Relaxed structures: P4/nmm InBi(102) on Cmc21 Si2N2O(100)

1 cell of InBi(102) on 2 of Si2N2O(100), with [010] along [001]; the film is strained by −0.4% and −0.4% in the plane and +0.7% along its normal. The learned potential PET-MAD placed the film on the substrate, for up to three pairs of terminations. DFT then relaxed up to 6 Å on each side of the interface, with the rest of the substrate held and the rest of the film rigid, and the same atoms of each slab alone.

The interface (12 Bi, 12 In, 40 N, 20 O and 40 Si atoms), relaxed in r2SCAN+rVV10:
124
Lattice="4.8488 0 0 0 10.9786 0 0 0 50.4" pbc="T T F"
O 0.34 1.614 7.114
O 0.34 7.104 7.114
Si 0.057 1.877 8.583
Si 0.057 7.366 8.583
Si 2.4 3.494 9.141
Si 2.4 8.983 9.141
N 3.216 2.065 9.155
N 0.759 3.452 9.179
N 3.216 7.554 9.155
N 0.759 8.941 9.179
N 3.203 4.841 9.673
N 3.203 10.331 9.673
N 0.746 0.736 9.771
N 0.746 6.225 9.771
Si 2.412 0.851 10.073
Si 0.031 4.72 10.082
Si 2.412 6.34 10.073
Si 0.031 10.209 10.082
O 2.706 1.145 11.646
O 0.224 4.321 11.646
O 2.706 6.635 11.646
O 0.224 9.81 11.646
Si 2.423 0.83 13.215
Si 4.848 4.659 13.215
Si 2.423 6.319 13.215
Si 4.848 10.149 13.215
N 0.749 0.682 13.578
N 3.174 4.807 13.578
N 0.749 6.172 13.578
N 3.174 10.296 13.578
N 3.174 2.062 14.154
N 0.749 3.427 14.154
N 3.174 7.551 14.154
N 0.749 8.916 14.154
Si 4.848 1.915 14.517
Si 2.423 3.575 14.517
Si 4.848 7.404 14.517
Si 2.423 9.064 14.517
O 0.255 1.574 16.085
O 2.679 3.915 16.085
O 0.255 7.064 16.085
O 2.679 9.405 16.085
Si 4.848 1.915 17.652
Si 2.423 3.575 17.652
Si 4.848 7.404 17.652
Si 2.423 9.064 17.652
N 3.174 2.062 18.015
N 0.749 3.427 18.015
N 3.174 7.551 18.015
N 0.749 8.916 18.015
N 0.749 0.682 18.591
N 3.174 4.807 18.591
N 0.749 6.172 18.591
N 3.174 10.296 18.591
Si 2.423 0.83 18.954
Si 4.848 4.659 18.954
Si 2.423 6.319 18.954
Si 4.848 10.149 18.954
O 2.679 1.171 20.522
O 0.255 4.319 20.522
O 2.679 6.66 20.522
O 0.255 9.808 20.522
Si 2.423 0.83 22.09
Si 4.848 4.659 22.09
Si 2.423 6.319 22.09
Si 4.848 10.149 22.09
N 0.749 0.682 22.452
N 3.174 4.807 22.452
N 0.749 6.172 22.452
N 3.174 10.296 22.452
N 3.174 2.062 23.029
N 0.749 3.427 23.029
N 3.174 7.551 23.029
N 0.749 8.916 23.029
Si 4.848 1.915 23.391
Si 2.423 3.575 23.391
Si 4.848 7.404 23.391
Si 2.423 9.064 23.391
O 2.699 3.933 24.949
O 0.255 1.562 24.956
O 0.267 7.08 24.97
O 2.66 9.407 24.951
Si 4.848 1.923 26.518
Si 2.436 3.603 26.515
Si 4.848 7.407 26.544
Si 2.428 9.069 26.519
N 0.755 3.448 26.847
N 3.18 2.093 26.892
N 3.175 7.564 26.884
N 0.76 8.921 26.931
N 3.178 10.335 27.391
N 0.754 0.707 27.48
N 3.172 4.841 27.455
N 0.757 6.187 27.513
Si 0 4.666 27.81
Si 4.834 10.169 27.838
Si 2.438 0.855 27.852
Si 2.444 6.364 27.913
O 2.726 1.077 29.424
O 2.684 6.719 29.446
Bi 4.778 3.732 30.324
Bi 4.233 10.096 30.497
In 1.354 1.182 31.048
In 3.82 6.588 31.18
In 2.251 4.334 32.084
Bi 1.129 8.269 32.346
Bi 2.529 1.477 33.752
In 3.627 9.63 34.033
Bi 0.113 3.753 34.36
In 0.328 6.869 34.998
In 2.712 4.945 36.069
Bi 2.713 7.983 36.596
Bi 0.291 10.755 36.687
In 0.289 2.814 37.209
In 2.716 0.657 38.322
Bi 2.71 3.666 38.937
Bi 0.304 6.506 38.875
In 0.292 9.543 39.496
In 2.724 7.466 40.519
Bi 2.711 10.447 41.105
Bi 0.306 2.332 41.236
In 0.302 5.355 41.677
In 2.731 3.245 42.696
Bi 2.725 6.194 43.286

The strained slab of P4/nmm InBi(102) alone (12 Bi and 12 In atoms), relaxed in r2SCAN+rVV10:
24
Lattice="4.8488 0 0 0 10.9786 0 0 0 26.88" pbc="T T F"
Bi 0.322 1.555 6.708
In 0.322 4.447 7.439
In 2.747 2.415 8.363
Bi 2.746 5.511 8.761
Bi 0.318 8.35 8.893
In 0.323 0.342 9.51
In 2.744 9.22 10.586
Bi 2.749 1.259 11.188
Bi 0.316 4.066 11.169
In 0.318 7.115 11.67
In 2.741 4.917 12.878
Bi 2.742 7.954 13.404
Bi 0.32 10.726 13.496
In 0.318 2.786 14.017
In 2.744 0.629 15.131
Bi 2.739 3.637 15.746
Bi 0.333 6.477 15.683
In 0.321 9.515 16.304
In 2.753 7.438 17.328
Bi 2.74 10.419 17.913
Bi 0.335 2.303 18.044
In 0.331 5.326 18.485
In 2.76 3.216 19.504
Bi 2.754 6.165 20.094
